Relaxed crystal structures

CaSnN2 (Pna21), relaxed in r2SCAN:
{"group": "Pna2_1", "cell": {"a": 6.107, "b": 7.712, "c": 5.603}, "sites": [["Ca", "4a", 0.0822, 0.6229, 0], ["Sn", "4a", 0.0694, 0.1271, 0.0169], ["N", "4a", 0.0486, 0.1031, 0.3851], ["N", "4a", 0.0995, 0.6471, 0.4306]]}

CaSnN2 (P63/mmc), relaxed in r2SCAN:
{"group": "P6_3/mmc", "cell": {"a": 3.281, "c": 11.215}, "sites": [["Sn", "2a", 0, 0, 0], ["Ca", "2d", "1/3", "2/3", 0.75], ["N", "4f", "1/3", "2/3", 0.1075]]}

CaSnN2 (P63/mmc), relaxed in r2SCAN:
{"group": "P6_3/mmc", "cell": {"a": 3.295, "c": 22.246}, "sites": [["Ca", "2a", 0, 0, 0], ["Ca", "2c", "1/3", "2/3", 0.25], ["Sn", "4f", "1/3", "2/3", 0.6241], ["N", "4f", "1/3", "2/3", 0.0701], ["N", "4e", 0, 0, 0.1782]]}

MgSnN2 (I-42d), relaxed in r2SCAN:
{"group": "I-42d", "cell": {"a": 4.831, "c": 9.561}, "sites": [["Sn", "4a", 0, 0, 0], ["Mg", "4b", 0, 0, 0.5], ["N", "8d", 0.246, 0.25, 0.125]]}
